Relaxed structures from a DFT study of Se on Si's site at the antiphase boundary on (110) in SiC (F-43m)

They can include metastable forms and reference structures, such as a clean host or a free molecule. Learned potentials proposed many of the starting structures, and made any amorphous part.

A guest at one site (C176SeSi175, net moment 1 μB), relaxed in r2SCAN:
352
Lattice="6.1609 -8.7129 0 6.1609 8.7129 0 0 0 34.0665" pbc="T T T"
Si 4.621 -6.33 0.672
Si 7.701 -6.33 0.672
C 6.161 -5.241 0.678
Si 1.541 -1.973 0.672
Si 4.621 -1.973 0.672
Si 7.701 -1.973 0.672
Si 10.782 -1.973 0.672
C 3.081 -0.884 0.678
C 6.161 -0.884 0.679
C 9.242 -0.884 0.678
Si 4.621 2.383 0.672
Si 7.701 2.383 0.672
C 3.081 3.472 0.678
C 6.161 3.472 0.678
C 9.242 3.472 0.678
C 6.161 7.828 0.678
Si 6.161 -8.508 2.22
Si 3.081 -4.151 2.221
Si 6.161 -4.151 2.22
Si 9.242 -4.151 2.221
C 4.621 -3.063 2.204
C 7.701 -3.063 2.204
Si 3.081 0.206 2.221
Si 6.161 0.206 2.221
Si 9.242 0.206 2.221
C 1.541 1.293 2.204
C 4.621 1.293 2.205
C 7.702 1.293 2.205
C 10.782 1.293 2.204
Si 6.161 4.562 2.221
C 4.621 5.649 2.204
C 7.702 5.649 2.204
Si 4.621 -6.333 3.735
Si 7.702 -6.333 3.735
Si 1.541 -1.976 3.736
Si 4.621 -1.976 3.736
Si 7.701 -1.976 3.736
Si 10.782 -1.976 3.736
Si 4.621 2.38 3.736
Si 7.702 2.38 3.736
C 6.161 -5.246 3.77
C 3.081 -0.89 3.771
C 6.161 -0.889 3.772
C 9.242 -0.89 3.771
C 3.081 3.467 3.772
C 6.161 3.467 3.772
C 9.242 3.467 3.772
C 6.161 7.823 3.771
C 4.621 -3.069 5.248
C 7.701 -3.069 5.248
C 1.541 1.286 5.246
C 4.621 1.287 5.249
C 7.702 1.287 5.249
C 10.782 1.286 5.246
C 4.621 5.643 5.248
C 7.702 5.643 5.248
Si 6.161 -8.508 5.321
Si 3.081 -4.151 5.322
Si 6.161 -4.151 5.32
Si 9.242 -4.151 5.322
Si 3.081 0.205 5.322
Si 6.161 0.206 5.323
Si 9.242 0.205 5.322
Si 6.161 4.562 5.323
Si 4.621 -6.346 6.768
Si 7.702 -6.346 6.768
Si 1.541 -1.99 6.771
Si 4.621 -1.989 6.771
Si 7.701 -1.989 6.771
Si 10.782 -1.99 6.771
Si 4.621 2.367 6.772
Si 7.701 2.367 6.772
C 6.161 -5.253 6.896
C 3.081 -0.897 6.901
C 6.161 -0.896 6.903
C 9.241 -0.897 6.901
C 3.081 3.46 6.902
C 6.161 3.461 6.903
C 9.242 3.46 6.902
C 6.161 7.816 6.9
C 6.161 -4.568 8.38
C 3.082 -0.211 8.386
C 6.161 -0.21 8.39
C 9.241 -0.211 8.386
C 3.081 4.146 8.388
C 6.161 4.146 8.389
C 9.242 4.146 8.388
C 6.161 8.501 8.385
Si 4.621 -3.473 8.516
Si 7.701 -3.473 8.516
Si 1.541 0.881 8.511
Si 4.621 0.884 8.518
Si 7.701 0.884 8.518
Si 10.781 0.881 8.511
Si 4.621 5.24 8.517
Si 7.702 5.24 8.517
Si 6.161 -5.672 9.948
C 4.622 -2.393 10.041
C 7.7 -2.393 10.041
Si 3.082 -1.313 9.964
Si 6.161 -1.31 9.969
Si 9.24 -1.312 9.964
C 1.542 1.962 10.035
C 4.621 1.964 10.044
C 7.701 1.964 10.044
C 10.781 1.962 10.035
Si 3.082 3.045 9.965
Si 6.161 3.046 9.969
Si 9.241 3.045 9.965
C 4.62 6.32 10.041
C 7.702 6.32 10.041
Si 6.161 7.399 9.962
C 6.161 -4.575 11.496
Si 4.621 -3.489 11.548
Si 7.701 -3.489 11.548
C 3.085 -0.218 11.518
C 6.161 -0.214 11.524
C 9.237 -0.218 11.518
Si 1.545 0.865 11.54
Si 10.778 0.865 11.54
C 3.08 4.141 11.519
C 6.161 4.142 11.522
C 9.242 4.141 11.519
C 6.161 8.496 11.515
Si 4.623 0.874 11.557
Si 7.7 0.874 11.557
Si 4.621 5.228 11.553
Si 7.701 5.228 11.553
Si 6.161 -5.693 13.009
C 4.629 -2.402 13.087
C 7.694 -2.402 13.087
Si 3.085 -1.315 13.064
Si 6.161 -1.303 13.077
Si 9.237 -1.315 13.064
C 1.546 1.957 13.075
C 4.622 1.964 13.093
C 7.701 1.964 13.093
C 10.777 1.957 13.075
Si 3.085 3.05 13.068
Si 6.161 3.054 13.076
Si 9.237 3.05 13.068
C 4.619 6.317 13.087
C 7.703 6.317 13.087
Si 6.161 7.399 13.062
C 6.161 -4.557 14.52
Si 4.593 -3.46 14.629
Si 7.73 -3.46 14.629
C 3.094 -0.229 14.61
C 6.161 -0.212 14.624
C 9.229 -0.229 14.61
Si 1.556 0.835 14.573
Si 10.766 0.835 14.573
Si 4.624 0.878 14.626
Si 7.698 0.878 14.626
C 3.083 4.146 14.618
C 6.161 4.147 14.622
C 9.24 4.146 14.618
Si 4.627 5.24 14.626
Si 7.695 5.24 14.626
C 6.161 8.494 14.608
Se 6.161 -5.712 16.096
C 1.624 1.899 16.121
C 10.699 1.899 16.121
C 4.625 -2.39 16.176
C 7.698 -2.39 16.176
Si 3.08 -1.299 16.168
Si 6.161 -1.293 16.174
Si 9.242 -1.299 16.168
C 4.624 1.969 16.168
C 7.698 1.969 16.168
Si 3.116 3.082 16.167
Si 6.161 3.065 16.17
Si 9.207 3.082 16.167
C 4.621 6.329 16.167
C 7.701 6.329 16.167
Si 6.161 7.414 16.163
C 3.082 -0.2 17.713
C 6.161 -0.202 17.718
C 9.241 -0.2 17.713
Si 1.545 0.871 17.735
Si 4.624 0.89 17.713
Si 7.698 0.89 17.713
Si 10.778 0.871 17.735
C 3.075 4.158 17.715
C 6.161 4.157 17.715
C 9.247 4.158 17.715
Si 4.624 5.249 17.711
Si 7.699 5.249 17.711
C 6.161 8.516 17.708
Si 4.598 -3.422 17.754
Si 7.724 -3.422 17.754
C 6.161 -4.365 17.987
C 1.535 1.989 19.243
C 4.62 1.981 19.245
C 7.703 1.981 19.245
C 10.788 1.989 19.243
C 4.622 6.34 19.245
C 7.7 6.34 19.245
Si 6.161 -5.627 19.33
C 4.601 -2.339 19.278
C 7.721 -2.339 19.278
Si 3.069 -1.272 19.28
Si 6.161 -1.276 19.278
Si 9.253 -1.272 19.28
Si 3.081 3.071 19.265
Si 6.161 3.068 19.263
Si 9.241 3.071 19.265
Si 6.161 7.423 19.267
Si 4.619 -3.453 20.798
Si 7.704 -3.453 20.798
C 3.072 -0.18 20.825
C 6.161 -0.185 20.825
C 9.25 -0.18 20.825
Si 1.536 0.9 20.79
Si 4.619 0.899 20.786
Si 7.703 0.899 20.786
Si 10.786 0.9 20.79
C 3.079 4.165 20.816
C 6.161 4.162 20.815
C 9.243 4.165 20.816
Si 4.621 5.25 20.781
Si 7.701 5.25 20.781
C 6.161 8.521 20.815
C 6.161 -4.539 20.87
C 4.619 -2.363 22.308
C 7.704 -2.363 22.308
C 1.537 1.991 22.301
C 4.62 1.989 22.297
C 7.702 1.989 22.297
C 10.785 1.991 22.301
C 4.621 6.342 22.294
C 7.701 6.342 22.294
Si 6.161 -5.639 22.401
Si 3.078 -1.284 22.375
Si 6.161 -1.284 22.376
Si 9.245 -1.284 22.375
Si 3.08 3.07 22.372
Si 6.161 3.069 22.37
Si 9.243 3.07 22.372
Si 6.161 7.423 22.37
Si 4.62 -3.45 23.828
Si 7.702 -3.45 23.828
Si 1.539 0.905 23.823
Si 4.62 0.906 23.821
Si 7.702 0.906 23.821
Si 10.783 0.905 23.823
Si 4.621 5.261 23.82
Si 7.701 5.261 23.82
C 6.161 4.168 23.95
C 6.161 8.522 23.95
C 6.161 -4.544 23.971
C 3.079 -0.187 23.954
C 6.161 -0.187 23.954
C 9.243 -0.187 23.954
C 3.08 4.168 23.952
C 9.242 4.168 23.952
C 6.161 -5.233 25.45
C 3.08 -0.877 25.438
C 6.161 -0.877 25.438
C 9.242 -0.877 25.438
C 3.08 3.478 25.437
C 6.161 3.478 25.435
C 9.242 3.478 25.437
C 6.161 7.834 25.436
Si 4.622 -6.328 25.571
Si 7.7 -6.328 25.571
Si 1.541 -1.972 25.567
Si 4.62 -1.971 25.571
Si 7.702 -1.971 25.571
Si 10.782 -1.972 25.567
Si 4.62 2.385 25.567
Si 7.702 2.385 25.567
Si 6.161 -8.494 27.016
Si 3.081 -4.137 27.016
Si 6.161 -4.136 27.023
Si 9.241 -4.137 27.016
Si 3.081 0.22 27.017
Si 6.161 0.22 27.017
Si 9.242 0.22 27.017
Si 6.161 4.576 27.015
C 4.621 -3.055 27.093
C 7.701 -3.055 27.093
C 1.54 1.3 27.092
C 4.621 1.301 27.09
C 7.701 1.301 27.09
C 10.782 1.3 27.092
C 4.621 5.657 27.089
C 7.701 5.657 27.089
Si 4.621 -6.322 28.604
Si 7.701 -6.322 28.604
C 6.161 -5.235 28.571
Si 1.541 -1.966 28.602
Si 4.621 -1.965 28.604
Si 7.702 -1.965 28.604
Si 10.782 -1.966 28.602
C 3.081 -0.879 28.567
C 6.161 -0.878 28.567
C 9.242 -0.879 28.567
Si 4.621 2.391 28.603
Si 7.701 2.391 28.603
C 3.081 3.478 28.567
C 6.161 3.478 28.566
C 9.242 3.478 28.567
C 6.161 7.834 28.566
Si 6.161 -8.5 30.118
Si 3.081 -4.144 30.118
Si 6.161 -4.144 30.12
Si 9.242 -4.144 30.118
C 4.621 -3.056 30.135
C 7.701 -3.056 30.135
Si 3.081 0.213 30.118
Si 6.161 0.213 30.118
Si 9.242 0.213 30.118
C 1.54 1.3 30.135
C 4.621 1.3 30.134
C 7.702 1.3 30.134
C 10.782 1.3 30.135
Si 6.161 4.569 30.117
C 4.621 5.656 30.134
C 7.701 5.656 30.134
Si 4.621 -6.326 31.667
Si 7.701 -6.326 31.667
C 6.161 -5.237 31.661
Si 1.541 -1.97 31.667
Si 4.621 -1.97 31.668
Si 7.701 -1.97 31.668
Si 10.782 -1.97 31.667
C 3.081 -0.881 31.66
C 6.161 -0.88 31.66
C 9.242 -0.881 31.66
Si 4.621 2.387 31.667
Si 7.701 2.387 31.667
C 3.081 3.476 31.66
C 6.161 3.476 31.66
C 9.242 3.476 31.66
C 6.161 7.832 31.66
Si 6.161 -8.505 33.202
Si 3.081 -4.148 33.203
Si 6.161 -4.148 33.203
Si 9.242 -4.148 33.203
C 4.621 -3.06 33.203
C 7.701 -3.06 33.203
Si 3.081 0.208 33.203
Si 6.161 0.208 33.203
Si 9.242 0.208 33.203
C 1.541 1.296 33.202
C 4.621 1.296 33.203
C 7.702 1.296 33.203
C 10.782 1.296 33.202
Si 6.161 4.564 33.203
C 4.621 5.653 33.202
C 7.701 5.653 33.202

A guest at one site (C176SeSi175, net moment 1 μB), relaxed in r2SCAN:
352
Lattice="6.1609 -8.7129 0 6.1609 8.7129 0 0 0 34.0665" pbc="T T T"
Si 4.622 -6.33 0.671
Si 7.702 -6.33 0.671
C 6.162 -5.241 0.678
Si 1.541 -1.974 0.671
Si 4.622 -1.974 0.671
Si 7.702 -1.974 0.671
Si 10.783 -1.974 0.671
C 3.082 -0.885 0.678
C 6.162 -0.885 0.678
C 9.243 -0.885 0.678
Si 4.622 2.383 0.671
Si 7.702 2.382 0.671
C 3.082 3.472 0.678
C 6.162 3.472 0.678
C 9.243 3.472 0.678
C 6.162 7.828 0.678
Si 6.162 -8.506 2.221
Si 3.082 -4.15 2.221
Si 6.162 -4.15 2.221
Si 9.243 -4.15 2.221
C 4.622 -3.062 2.204
C 7.702 -3.062 2.205
Si 3.082 0.207 2.221
Si 6.162 0.207 2.221
Si 9.243 0.207 2.221
C 1.541 1.294 2.204
C 4.622 1.294 2.205
C 7.702 1.294 2.205
C 10.783 1.294 2.204
Si 6.162 4.563 2.221
C 4.622 5.651 2.205
C 7.702 5.651 2.204
Si 4.622 -6.33 3.737
Si 7.702 -6.329 3.736
Si 1.541 -1.973 3.737
Si 4.622 -1.973 3.736
Si 7.702 -1.973 3.737
Si 10.783 -1.973 3.737
Si 4.622 2.383 3.737
Si 7.702 2.383 3.737
C 6.162 -5.243 3.772
C 3.082 -0.886 3.772
C 6.162 -0.886 3.773
C 9.243 -0.886 3.773
C 3.082 3.47 3.773
C 6.162 3.47 3.773
C 9.243 3.47 3.773
C 6.162 7.826 3.773
C 4.622 -3.065 5.249
C 7.702 -3.065 5.25
C 1.542 1.292 5.249
C 4.622 1.292 5.25
C 7.702 1.292 5.25
C 10.783 1.291 5.249
C 7.702 5.648 5.249
Si 6.162 -8.503 5.324
Si 3.082 -4.146 5.324
Si 6.162 -4.146 5.323
Si 9.243 -4.146 5.324
Si 3.082 0.21 5.323
Si 6.162 0.21 5.324
Si 9.243 0.21 5.324
Si 6.162 4.566 5.324
C 4.622 5.648 5.25
Si 4.622 -6.339 6.772
Si 7.703 -6.34 6.773
Si 1.542 -1.983 6.773
Si 4.622 -1.983 6.772
Si 7.702 -1.983 6.773
Si 10.783 -1.983 6.774
Si 4.622 2.373 6.774
Si 7.702 2.373 6.774
C 6.162 -5.246 6.902
C 3.082 -0.889 6.902
C 6.162 -0.889 6.904
C 9.243 -0.89 6.904
C 3.082 3.467 6.904
C 6.162 3.467 6.904
C 9.243 3.467 6.904
C 6.162 7.823 6.904
C 6.162 -4.558 8.387
C 3.082 -0.202 8.388
C 6.163 -0.202 8.39
C 9.243 -0.202 8.39
C 3.082 4.154 8.391
C 6.162 4.154 8.39
C 9.243 4.154 8.389
C 6.162 8.511 8.39
Si 4.622 -3.464 8.517
Si 7.703 -3.465 8.519
Si 1.542 0.891 8.519
Si 4.622 0.892 8.52
Si 7.702 0.892 8.521
Si 10.783 0.891 8.518
Si 4.622 5.248 8.521
Si 7.702 5.248 8.519
Si 6.164 -5.66 9.961
C 4.622 -2.383 10.041
C 7.703 -2.383 10.045
Si 3.081 -1.301 9.966
Si 6.162 -1.301 9.969
Si 9.243 -1.302 9.969
C 1.541 1.974 10.042
C 4.623 1.973 10.045
C 7.703 1.974 10.045
C 10.783 1.974 10.043
Si 3.083 3.054 9.97
Si 6.162 3.055 9.97
Si 9.241 3.055 9.968
C 4.622 6.329 10.046
C 7.702 6.33 10.044
Si 6.162 7.411 9.969
C 6.165 -4.561 11.515
C 3.08 -0.201 11.516
C 6.163 -0.204 11.522
C 9.241 -0.204 11.524
C 3.083 4.149 11.525
C 6.162 4.151 11.524
C 9.243 4.152 11.522
C 6.16 8.509 11.522
Si 4.622 -3.476 11.551
Si 7.708 -3.476 11.553
Si 1.541 0.881 11.552
Si 4.622 0.883 11.558
Si 7.701 0.884 11.558
Si 10.781 0.879 11.551
Si 4.623 5.237 11.559
Si 7.7 5.239 11.556
Si 6.159 -5.671 13.038
C 4.621 -2.378 13.073
C 7.703 -2.385 13.089
Si 3.086 -1.301 13.056
Si 6.162 -1.294 13.072
Si 9.247 -1.296 13.072
C 1.541 1.97 13.097
C 4.623 1.969 13.095
C 7.702 1.973 13.094
C 10.779 1.975 13.09
Si 3.085 3.056 13.076
Si 6.161 3.06 13.077
Si 9.235 3.065 13.072
C 4.621 6.328 13.094
C 7.701 6.331 13.088
Si 6.161 7.415 13.071
C 6.118 -4.486 14.538
Si 7.73 -3.452 14.624
Si 4.57 -3.43 14.612
C 3.11 -0.237 14.599
C 6.173 -0.211 14.62
C 9.246 -0.203 14.626
Si 1.58 0.838 14.603
Si 4.634 0.876 14.625
Si 7.704 0.887 14.628
Si 10.787 0.869 14.599
C 3.078 4.142 14.627
C 6.159 4.152 14.622
C 9.228 4.161 14.617
Si 4.623 5.24 14.629
Si 7.688 5.251 14.625
C 6.168 8.51 14.622
Se 6.13 -5.591 16.168
C 4.619 -2.38 16.168
C 7.702 -2.386 16.168
Si 3.082 -1.292 16.168
Si 6.162 -1.291 16.168
Si 9.249 -1.295 16.168
C 1.786 1.785 16.168
C 4.663 1.962 16.168
C 7.704 1.973 16.168
C 10.703 1.969 16.168
Si 3.138 3.045 16.168
Si 6.173 3.064 16.168
Si 9.194 3.098 16.168
C 4.622 6.329 16.168
C 7.7 6.334 16.168
Si 6.163 7.419 16.168
Si 7.73 -3.451 17.712
Si 4.57 -3.429 17.724
C 3.11 -0.237 17.737
C 6.173 -0.211 17.716
C 9.246 -0.203 17.71
Si 1.58 0.839 17.733
Si 4.634 0.876 17.711
Si 7.704 0.887 17.708
Si 10.787 0.869 17.737
C 3.078 4.142 17.709
C 6.159 4.152 17.714
C 9.228 4.161 17.719
Si 4.623 5.24 17.707
Si 7.688 5.251 17.711
C 6.167 8.511 17.713
C 6.118 -4.486 17.798
C 7.703 -2.384 19.247
C 1.541 1.97 19.238
C 4.623 1.969 19.241
C 7.702 1.973 19.242
C 10.779 1.975 19.246
C 4.621 6.328 19.242
C 7.701 6.331 19.248
Si 6.159 -5.671 19.298
C 4.621 -2.378 19.263
Si 3.086 -1.301 19.28
Si 6.162 -1.294 19.264
Si 9.247 -1.296 19.264
Si 3.085 3.056 19.26
Si 6.16 3.06 19.259
Si 9.235 3.065 19.264
Si 6.161 7.415 19.265
C 6.165 -4.561 20.821
Si 4.622 -3.476 20.785
Si 7.708 -3.476 20.783
C 3.08 -0.201 20.82
C 6.163 -0.204 20.814
C 9.241 -0.204 20.812
Si 1.541 0.881 20.784
Si 4.622 0.883 20.778
Si 7.701 0.884 20.778
Si 10.781 0.88 20.785
C 3.083 4.149 20.811
C 6.162 4.151 20.812
C 9.242 4.152 20.814
Si 4.623 5.237 20.777
Si 7.7 5.239 20.78
C 6.16 8.509 20.814
C 4.622 -2.383 22.295
C 7.703 -2.383 22.291
C 1.541 1.974 22.294
C 4.623 1.974 22.291
C 7.702 1.974 22.291
C 10.783 1.974 22.293
C 4.622 6.329 22.29
C 7.702 6.33 22.292
Si 6.164 -5.66 22.375
Si 3.081 -1.301 22.37
Si 6.162 -1.301 22.367
Si 9.243 -1.302 22.367
Si 3.083 3.054 22.366
Si 6.162 3.055 22.366
Si 9.241 3.056 22.368
Si 6.162 7.411 22.367
Si 4.621 -3.464 23.819
Si 7.703 -3.465 23.817
Si 1.542 0.891 23.817
Si 4.622 0.892 23.816
Si 7.702 0.892 23.815
Si 10.783 0.891 23.818
Si 4.622 5.248 23.815
Si 7.702 5.248 23.817
C 6.162 -4.558 23.949
C 3.082 -0.202 23.948
C 6.162 -0.202 23.946
C 9.243 -0.202 23.945
C 3.082 4.154 23.945
C 6.162 4.154 23.945
C 9.243 4.155 23.947
C 6.162 8.511 23.946
C 6.162 -5.246 25.434
C 3.082 -0.889 25.434
C 6.162 -0.889 25.432
C 9.243 -0.89 25.432
C 3.082 3.467 25.432
C 6.162 3.467 25.432
C 9.243 3.467 25.432
C 6.162 7.823 25.432
Si 4.622 -6.339 25.564
Si 7.702 -6.34 25.563
Si 1.542 -1.983 25.563
Si 4.622 -1.983 25.564
Si 7.702 -1.983 25.563
Si 10.783 -1.983 25.562
Si 4.622 2.373 25.562
Si 7.702 2.373 25.562
Si 6.162 -8.503 27.012
Si 3.082 -4.146 27.012
Si 6.162 -4.146 27.013
Si 9.243 -4.146 27.012
Si 3.082 0.21 27.013
Si 6.162 0.21 27.012
Si 9.243 0.21 27.012
Si 6.162 4.566 27.012
C 4.622 -3.065 27.087
C 7.702 -3.065 27.086
C 1.541 1.292 27.087
C 4.622 1.292 27.086
C 7.702 1.292 27.086
C 10.783 1.291 27.087
C 4.622 5.648 27.086
C 7.702 5.648 27.087
Si 4.622 -6.33 28.599
Si 7.702 -6.329 28.599
C 6.162 -5.243 28.564
Si 1.541 -1.973 28.599
Si 4.622 -1.973 28.6
Si 7.702 -1.973 28.599
Si 10.783 -1.973 28.599
C 3.082 -0.886 28.564
C 6.162 -0.886 28.563
C 9.243 -0.886 28.563
Si 4.622 2.383 28.599
Si 7.702 2.383 28.599
C 3.082 3.47 28.563
C 6.162 3.47 28.563
C 9.243 3.47 28.563
C 6.162 7.826 28.563
Si 6.162 -8.506 30.115
Si 3.082 -4.15 30.115
Si 6.162 -4.15 30.115
Si 9.243 -4.15 30.115
C 4.622 -3.062 30.132
C 7.702 -3.062 30.131
Si 3.082 0.207 30.115
Si 6.162 0.207 30.115
Si 9.243 0.207 30.115
C 1.541 1.294 30.132
C 4.622 1.294 30.131
C 7.702 1.294 30.131
C 10.783 1.294 30.132
Si 6.162 4.563 30.115
C 4.622 5.651 30.131
C 7.702 5.651 30.132
Si 4.622 -6.33 31.665
Si 7.702 -6.33 31.665
C 6.162 -5.241 31.658
Si 1.541 -1.974 31.665
Si 4.622 -1.974 31.665
Si 7.702 -1.974 31.665
Si 10.783 -1.974 31.665
C 3.082 -0.885 31.658
C 6.162 -0.885 31.658
C 9.243 -0.885 31.658
Si 4.622 2.383 31.665
Si 7.702 2.382 31.665
C 3.082 3.472 31.658
C 6.162 3.472 31.658
C 9.243 3.472 31.658
C 6.162 7.828 31.658
Si 6.162 -8.507 33.201
Si 3.082 -4.151 33.201
Si 6.162 -4.151 33.201
Si 9.243 -4.151 33.201
C 4.622 -3.062 33.201
C 7.702 -3.062 33.201
Si 3.082 0.206 33.201
Si 6.162 0.206 33.201
Si 9.243 0.206 33.201
C 1.541 1.294 33.201
C 4.622 1.294 33.201
C 7.702 1.294 33.201
C 10.783 1.294 33.201
Si 6.162 4.562 33.201
C 4.622 5.651 33.201
C 7.702 5.651 33.201
